Relaxed structures from a DFT study of Cr on Ga's site at the Ga core of the 90° Shockley partial in GaAs (F-43m)

They can include metastable forms and reference structures, such as a clean host or a free molecule. Learned potentials proposed many of the starting structures, and made any amorphous part.

The defect in the dipole's cell (As288CrGa287, charge +1, net moment 4 μB), relaxed in r2SCAN:
576
Lattice="19.6274 -19.6999 0.0151 21.968 19.6999 -0.0305 0 0 16.0337" pbc="T T T"
Ga 18.005 -12.709 0.006
As 10.98 -10.255 0.016
As 17.97 -10.249 0.007
Ga 20.29 -9.435 0.005
As 20.322 -6.976 0.01
As 27.2 -6.991 0.003
Ga 22.64 -6.156 0.006
Ga 29.503 -6.199 0.023
Ga 8.595 -6.125 0.007
Ga 15.698 -6.137 0
As 8.509 -3.663 0.002
As 22.759 -3.695 0.006
As 29.559 -3.742 0.015
Ga 18.18 -2.866 0.003
Ga 25.078 -2.864 -0.003
As 18.502 -0.419 -0.003
As 35.45 2.828 -0.002
As 7.641 2.894 -0.001
As 21.136 2.87 0.002
As 14.377 3.009 0.025
Ga 23.469 3.708 -0.004
Ga 16.657 3.763 0.021
As 30.601 6.103 0.028
As 16.718 6.197 0.017
As 23.581 6.163 0
Ga 12.144 7.002 0.001
Ga 19.012 7 0.005
Ga 25.911 6.976 0.001
Ga 32.939 6.955 -0.005
As 12.136 9.427 -0.002
As 19.029 9.445 0.006
As 25.948 9.438 -0.004
Ga 14.434 10.216 0.034
Ga 21.327 10.272 -0.006
Ga 28.273 10.259 0.005
As 21.289 12.728 -0.013
As 28.248 12.726 -0.013
Ga 16.691 13.47 -0.009
Ga 23.593 13.553 -0.019
Ga 18.853 16.802 -0.027
Ga 7.894 0.426 0.064
Ga 30.586 3.618 0.084
As 14.406 12.653 0.072
Ga 31.87 -3.014 0.216
Ga 13.88 0.633 0.31
As 32.429 -0.624 0.722
Ga 11.677 0.634 1.422
As 34.725 -0.613 1.735
As 12.257 -3.587 1.877
Ga 24.314 0.426 1.935
Ga 39.294 0.434 1.945
As 10.983 2.952 1.943
As 21.992 19.281 1.939
As 16.991 -16.814 2
Ga 19.297 -15.985 2.001
As 19.176 -13.532 2.005
As 26.047 -13.499 1.991
Ga 14.474 -12.744 2.011
Ga 21.481 -12.715 2.002
As 14.466 -10.26 2.007
As 21.441 -10.26 2.006
As 28.305 -10.243 1.999
Ga 30.615 -9.497 2.012
Ga 9.816 -9.395 2.024
Ga 16.801 -9.431 2.013
Ga 23.744 -9.441 2.004
As 30.605 -7.073 2.014
As 16.836 -6.961 2.02
As 23.768 -6.987 2.007
As 9.829 -6.902 2.008
Ga 19.175 -6.151 2.015
Ga 26.07 -6.174 2.005
Ga 12.181 -6.069 1.952
As 5.027 -3.671 2.014
As 19.297 -3.689 2.021
As 26.16 -3.717 2.003
Ga 35.106 -3.032 2.006
Ga 21.636 -2.861 2.007
Ga 28.465 -2.932 2.015
Ga 7.347 -2.8 2.049
Ga 14.694 -2.811 1.991
As 28.782 -0.475 1.951
As 21.954 -0.411 1.987
Ga 4.646 0.425 2.039
Ga 17.504 0.415 2.045
As 4.241 2.873 1.991
As 17.725 2.872 2.02
As 24.632 2.872 1.99
Ga 34.158 3.573 2.004
Ga 20.026 3.703 2.014
Ga 27.006 3.669 1.998
Ga 6.487 3.766 1.97
Ga 13.225 3.841 1.995
As 27.087 6.138 1.999
As 34.103 6.074 1.991
As 20.132 6.157 2.009
As 13.279 6.255 2.018
Ga 29.435 6.942 2.038
Ga 8.698 7.032 1.966
Ga 15.584 6.998 2.021
Ga 22.439 6.99 2.006
As 15.587 9.43 2.032
As 22.474 9.448 2.001
As 29.462 9.43 2.009
Ga 17.877 10.249 2.011
Ga 24.788 10.273 1.999
As 17.837 12.695 2.007
As 24.763 12.733 1.99
Ga 20.122 13.53 1.992
Ga 27.08 13.568 1.994
As 20.012 15.983 1.976
Ga 22.293 16.822 1.966
Ga 32.891 -6.296 2.119
As 15.217 -0.4 2.078
As 31.708 2.771 2.136
As 32.854 -3.866 2.241
As 7.021 -0.346 2.183
Ga 31.029 0.398 2.452
As 11.787 -0.376 3.692
Ga 11.185 -2.764 3.923
As 38.089 -0.425 3.893
Ga 27.634 0.405 3.906
Ga 35.702 0.418 3.869
As 20.44 -16.823 4.008
Ga 22.728 -15.992 4.011
As 15.68 -13.539 4.011
As 22.618 -13.543 4.01
Ga 18.004 -12.716 4.009
Ga 24.905 -12.717 4.009
As 10.982 -10.266 4.021
As 17.972 -10.256 4.013
As 24.864 -10.273 4.012
Ga 27.155 -9.468 4.006
Ga 13.306 -9.394 4.006
Ga 20.292 -9.44 4.012
As 20.323 -6.981 4.015
As 27.155 -7.038 4.012
As 13.326 -6.906 3.991
Ga 29.464 -6.329 4.017
Ga 22.639 -6.16 4.013
Ga 15.68 -6.112 4.026
Ga 8.672 -6.012 4.017
As 29.456 -3.915 4.004
As 36.239 -3.763 4.028
As 22.752 -3.702 4.011
As 15.779 -3.644 4.042
As 8.699 -3.503 4.014
Ga 3.782 -2.88 4.004
Ga 25.067 -2.877 4.004
Ga 18.16 -2.85 4.028
As 3.432 -0.426 3.98
As 25.331 -0.423 3.98
Ga 1.12 0.422 3.971
Ga 20.867 0.421 4.033
As 28.144 2.827 4.026
As 14.295 2.874 3.974
As 21.155 2.871 4.013
As 35.422 2.859 3.99
As 7.577 3.007 3.988
Ga 16.588 3.691 4.015
Ga 23.487 3.703 4.002
Ga 37.762 3.702 3.97
Ga 9.852 3.826 3.952
As 16.686 6.144 4.021
As 23.596 6.165 4.003
As 9.847 6.251 3.955
Ga 32.941 6.941 4.004
Ga 12.138 7.03 4.016
Ga 18.985 6.966 4.012
Ga 25.926 6.987 4.002
As 19.013 9.417 4.01
As 12.131 9.454 4.018
As 25.969 9.456 3.998
Ga 14.441 10.202 4.044
Ga 21.31 10.252 4.005
Ga 28.3 10.297 4.005
As 21.272 12.707 3.997
As 28.306 12.782 3.992
Ga 16.691 13.487 4.018
Ga 23.572 13.532 3.99
As 23.454 15.985 3.976
Ga 18.855 16.822 3.972
As 18.518 -0.407 4.091
Ga 14.078 0.401 4.074
Ga 30.568 3.61 4.131
As 30.595 6.096 4.07
As 14.424 12.63 4.082
Ga 31.666 -3.04 4.245
Ga 8.078 0.619 4.244
As 31.148 -0.637 4.772
Ga 10.3 0.61 5.319
As 28.844 -0.622 5.764
As 34.783 -0.477 5.919
Ga 39.248 0.421 5.915
As 10.943 2.927 5.915
As 21.969 19.284 5.941
As 16.963 -16.823 6.01
Ga 19.276 -15.994 6.013
As 19.163 -13.539 6.018
As 26.044 -13.503 6.024
Ga 14.511 -12.7 6.018
Ga 21.471 -12.723 6.019
As 21.431 -10.267 6.021
As 14.484 -10.231 6.01
As 28.306 -10.249 6.008
Ga 23.735 -9.453 6.021
Ga 30.608 -9.475 6.036
Ga 9.816 -9.401 6.024
Ga 16.816 -9.422 6.018
As 16.85 -6.96 6.019
As 23.754 -7.001 6.022
As 30.603 -7.047 6.043
As 9.827 -6.91 6.019
Ga 19.184 -6.151 6.021
Ga 26.056 -6.204 6.02
Ga 12.171 -6.06 6.011
As 26.122 -3.757 6.018
As 4.994 -3.707 5.999
As 19.307 -3.694 6.024
As 12.227 -3.572 6.013
Ga 28.421 -3.027 5.99
Ga 21.645 -2.866 6.02
Ga 35.081 -2.941 6.015
Ga 7.297 -2.82 5.984
As 6.732 -0.413 6
As 21.965 -0.417 6.038
Ga 4.457 0.413 6.013
Ga 24.29 0.437 6.009
As 4.231 2.876 5.999
As 17.697 2.866 6.024
As 24.615 2.881 6.016
Ga 13.231 3.722 5.978
Ga 20.015 3.689 6.014
Ga 26.973 3.697 6.004
Ga 34.239 3.69 6.033
Ga 6.49 3.759 6.013
As 20.124 6.147 6.015
As 13.259 6.168 6
As 27.075 6.157 6.014
As 34.157 6.152 6.006
Ga 8.702 7.017 5.97
Ga 15.557 6.965 6.024
Ga 22.435 6.976 6.007
Ga 29.419 6.969 6.046
As 15.575 9.405 6.044
As 22.468 9.433 6.007
As 29.456 9.446 6.018
Ga 17.87 10.223 6.014
Ga 24.783 10.254 6.002
As 17.839 12.668 6.01
As 24.748 12.712 5.993
Ga 20.116 13.529 5.999
Ga 27.063 13.54 5.987
As 20.003 15.986 5.982
Ga 22.284 16.824 5.977
Ga 32.899 -6.286 6.095
Ga 14.635 -2.787 6.067
Ga 17.326 0.423 6.09
As 31.911 2.825 6.149
As 32.868 -3.853 6.173
As 14.936 -0.338 6.221
Ga 32.554 0.443 6.455
As 10.156 -0.399 7.606
Ga 10.806 -2.778 7.908
As 25.497 -0.422 7.946
Ga 27.892 0.418 7.901
Ga 35.934 0.391 7.878
Ga 9.849 3.787 7.91
As 20.438 -16.826 8.018
Ga 22.731 -15.997 8.02
As 15.682 -13.531 8.025
As 22.626 -13.543 8.022
Ga 18.004 -12.709 8.026
Ga 24.915 -12.706 8.031
As 10.981 -10.256 8.032
As 24.884 -10.256 8.028
As 17.969 -10.249 8.026
Ga 13.31 -9.411 8.019
Ga 20.289 -9.435 8.026
Ga 27.181 -9.442 8.017
As 20.322 -6.976 8.029
As 27.2 -6.993 8.024
As 13.345 -6.932 8.003
Ga 22.64 -6.156 8.027
Ga 29.503 -6.201 8.041
Ga 8.591 -6.126 8.019
Ga 15.696 -6.136 8.028
As 36.229 -3.792 8.003
As 8.5 -3.669 8.001
As 15.812 -3.677 8.034
As 22.759 -3.695 8.026
As 29.56 -3.743 8.032
Ga 3.799 -2.872 8.01
Ga 18.175 -2.867 8.034
Ga 25.078 -2.864 8.017
As 3.431 -0.423 8.047
As 38.232 -0.435 7.958
Ga 1.097 0.415 8.011
Ga 7.854 0.37 7.984
Ga 20.824 0.42 8.026
As 35.449 2.826 8.017
As 7.625 2.857 7.976
As 21.132 2.868 8.025
As 28.183 2.856 7.985
As 14.354 2.999 8.017
Ga 23.466 3.706 8.018
Ga 37.761 3.711 8
Ga 16.64 3.752 8.025
As 30.602 6.103 8.045
As 9.836 6.215 7.964
As 16.708 6.186 8.029
As 23.579 6.16 8.018
Ga 12.134 6.989 7.993
Ga 19.003 6.991 8.019
Ga 25.909 6.973 8.019
Ga 32.94 6.955 8.012
As 12.132 9.417 8.008
As 19.021 9.437 8.022
As 25.945 9.434 8.012
Ga 14.429 10.21 8.046
Ga 21.319 10.263 8.01
Ga 28.271 10.255 8.022
As 21.278 12.717 8.004
As 28.243 12.719 8
Ga 16.689 13.466 8.008
Ga 23.579 13.539 7.997
As 23.465 15.994 7.982
Ga 18.851 16.8 7.992
As 18.488 -0.42 8.06
Ga 30.587 3.618 8.101
As 14.404 12.648 8.088
Ga 31.872 -3.015 8.233
Ga 13.88 0.619 8.292
As 32.431 -0.625 8.739
Ga 11.588 0.678 9.23
As 34.726 -0.616 9.754
As 12.202 -3.538 9.898
As 10.978 2.978 9.895
As 16.989 -16.816 10.022
Ga 19.294 -15.986 10.024
As 26.062 -13.558 10.021
As 19.174 -13.534 10.026
Ga 14.473 -12.744 10.03
Ga 21.479 -12.716 10.024
As 14.466 -10.261 10.026
As 21.441 -10.262 10.026
As 28.307 -10.269 10.016
Ga 30.613 -9.509 10.024
Ga 9.816 -9.397 10.039
Ga 16.801 -9.433 10.033
Ga 23.744 -9.441 10.028
As 30.604 -7.082 10.029
As 16.837 -6.963 10.042
As 23.769 -6.988 10.028
As 9.823 -6.905 10.02
Ga 19.175 -6.154 10.035
Ga 26.072 -6.176 10.024
Ga 12.164 -6.037 9.973
As 5.011 -3.679 10.021
As 19.298 -3.693 10.044
As 26.163 -3.719 10.02
Ga 35.105 -3.036 10.024
Ga 21.636 -2.862 10.027
Ga 28.467 -2.933 10.033
Ga 7.317 -2.786 10.013
Ga 14.647 -2.817 10.018
As 28.786 -0.476 9.967
As 21.958 -0.413 10.014
Ga 4.631 0.41 10.023
Ga 24.317 0.426 9.957
Ga 39.283 0.431 9.981
As 4.253 2.862 10.003
As 17.698 2.868 10.036
As 24.632 2.872 10.01
Ga 34.158 3.573 10.022
Ga 6.534 3.685 9.998
Ga 20.01 3.696 10.031
Ga 27.006 3.669 10.016
Ga 13.22 3.855 9.982
As 27.086 6.138 10.017
As 34.102 6.073 10.008
As 20.122 6.151 10.026
As 13.273 6.262 10.02
Ga 8.703 6.998 9.973
Ga 15.581 6.997 10.033
Ga 22.432 6.985 10.022
As 15.583 9.429 10.047
As 22.469 9.442 10.017
As 29.461 9.428 10.026
Ga 17.874 10.246 10.028
Ga 24.784 10.267 10.014
As 17.834 12.692 10.024
As 24.757 12.728 10.004
Ga 20.119 13.527 10.011
Ga 27.073 13.561 10.004
As 20.009 15.98 9.996
Ga 22.289 16.818 9.989
As 21.974 19.276 9.991
Ga 32.889 -6.302 10.135
As 15.098 -0.394 10.142
As 6.999 -0.337 10.117
Ga 17.427 0.417 10.092
Ga 29.435 6.941 10.055
As 31.709 2.771 10.153
As 32.853 -3.87 10.258
Ga 31.032 0.397 10.468
As 11.381 -0.306 11.665
Ga 11.075 -2.765 11.948
As 38.082 -0.428 11.923
Ga 27.64 0.405 11.921
Ga 35.696 0.416 11.891
Ga 9.864 3.767 11.936
As 20.454 -16.824 12.025
Ga 22.747 -15.998 12.021
As 15.679 -13.542 12.028
As 22.626 -13.548 12.026
Ga 18.002 -12.718 12.027
Ga 24.919 -12.737 12.022
As 10.98 -10.265 12.038
As 17.972 -10.259 12.03
As 24.871 -10.289 12.027
Ga 27.161 -9.481 12.02
Ga 13.301 -9.389 12.02
Ga 20.291 -9.443 12.029
As 20.326 -6.985 12.032
As 27.157 -7.048 12.028
As 13.318 -6.897 12.001
Ga 29.465 -6.335 12.032
Ga 22.64 -6.159 12.029
Ga 15.676 -6.111 12.044
Ga 8.656 -6.04 12.027
As 29.457 -3.92 12.021
As 36.238 -3.766 12.047
As 22.756 -3.703 12.026
As 8.645 -3.537 12.003
Ga 3.794 -2.874 12.02
Ga 18.149 -2.852 12.044
Ga 25.07 -2.878 12.02
As 3.479 -0.421 12.009
As 25.34 -0.424 11.995
Ga 1.152 0.423 12.002
Ga 20.85 0.421 12.047
As 7.639 2.823 12.012
As 28.146 2.827 12.043
As 14.25 2.903 11.99
As 21.146 2.87 12.028
As 35.42 2.858 12.009
Ga 16.574 3.688 12.033
Ga 23.481 3.702 12.017
Ga 37.759 3.7 11.989
As 16.675 6.144 12.038
As 9.847 6.206 11.972
As 23.591 6.163 12.02
Ga 32.94 6.942 12.021
Ga 12.135 7.015 12.027
Ga 18.98 6.963 12.029
Ga 25.922 6.984 12.018
As 12.125 9.441 12.033
As 19.012 9.416 12.027
As 25.964 9.453 12.014
Ga 21.311 10.253 12.022
Ga 28.294 10.29 12.022
As 21.276 12.709 12.015
As 28.294 12.773 12.005
Ga 16.688 13.483 12.036
Ga 23.578 13.535 12.007
As 23.465 15.989 11.994
Ga 18.854 16.819 11.993
As 15.764 -3.643 12.057
As 18.49 -0.407 12.108
Cr 8.421 0.442 12.056
Ga 13.88 0.456 12.093
Ga 30.569 3.61 12.148
As 30.595 6.096 12.087
Ga 14.437 10.195 12.059
As 14.421 12.624 12.098
Ga 31.666 -3.043 12.261
As 31.149 -0.639 12.788
As 28.846 -0.624 13.78
Ga 10.627 0.683 13.781
As 34.776 -0.479 13.938
Ga 39.26 0.423 13.934
As 16.969 -16.822 14.025
Ga 19.283 -15.995 14.026
As 19.165 -13.541 14.033
As 26.066 -13.539 14.026
Ga 14.51 -12.702 14.032
Ga 21.474 -12.725 14.031
As 21.433 -10.27 14.035
As 28.312 -10.263 14.024
As 14.484 -10.233 14.02
Ga 23.735 -9.452 14.028
Ga 9.815 -9.402 14.042
Ga 16.816 -9.424 14.032
As 16.851 -6.964 14.03
As 23.755 -7.001 14.034
As 9.821 -6.91 14.035
Ga 19.186 -6.154 14.034
Ga 26.058 -6.205 14.032
Ga 12.163 -6.059 14.02
As 26.123 -3.759 14.032
As 5.028 -3.669 14.019
As 19.309 -3.698 14.032
As 12.204 -3.564 14.009
Ga 28.422 -3.028 14.005
Ga 21.646 -2.867 14.031
Ga 35.079 -2.943 14.033
Ga 7.344 -2.785 14.004
As 21.972 -0.419 14.039
As 6.992 -0.314 13.974
Ga 4.622 0.429 13.984
Ga 24.295 0.437 14.018
As 4.265 2.877 14.008
As 17.684 2.868 14.041
As 24.615 2.881 14.029
As 10.975 3.047 13.986
Ga 6.543 3.71 14.009
Ga 20.009 3.69 14.028
Ga 26.973 3.697 14.019
Ga 13.291 3.778 14.033
As 13.269 6.208 14.028
As 20.122 6.15 14.031
As 27.075 6.158 14.03
As 34.156 6.152 14.024
Ga 8.713 7 13.989
Ga 15.572 6.983 14.047
Ga 22.436 6.981 14.024
As 22.474 9.441 14.023
As 29.454 9.446 14.034
Ga 17.877 10.231 14.032
Ga 24.79 10.267 14.019
As 17.844 12.675 14.027
As 24.765 12.731 14.01
Ga 20.123 13.535 14.016
Ga 27.084 13.565 14.006
As 20.013 15.992 14
Ga 22.297 16.828 13.996
As 21.99 19.287 13.962
Ga 30.61 -9.48 14.054
As 30.603 -7.052 14.06
Ga 32.898 -6.289 14.112
Ga 14.614 -2.778 14.074
Ga 17.273 0.428 14.089
Ga 34.237 3.69 14.05
Ga 29.419 6.969 14.063
As 15.581 9.418 14.062
As 32.866 -3.855 14.19
As 14.842 -0.318 14.213
As 31.909 2.825 14.167
Ga 32.55 0.443 14.473
As 10.198 -0.44 15.874
Ga 27.891 0.417 15.916
Ga 35.933 0.392 15.891
As 20.45 -16.825 16.027
Ga 22.742 -15.999 16.027
As 15.682 -13.53 16.039
As 22.632 -13.543 16.032
Ga 24.917 -12.699 16.02
As 24.884 -10.251 16.029
Ga 13.313 -9.417 16.028
Ga 27.182 -9.438 16.026
As 13.349 -6.941 16.005
As 36.23 -3.79 16.02
As 15.818 -3.677 16.027
Ga 3.828 -2.855 16.032
Ga 10.842 -2.846 15.96
As 3.54 -0.398 16.028
As 25.496 -0.422 15.959
As 38.23 -0.435 15.968
Ga 1.165 0.421 16.007
Ga 20.833 0.422 16.017
As 28.182 2.856 16
Ga 37.763 3.713 16.013
Ga 9.869 3.815 16.02
As 9.844 6.237 16.003
As 23.489 16.01 16
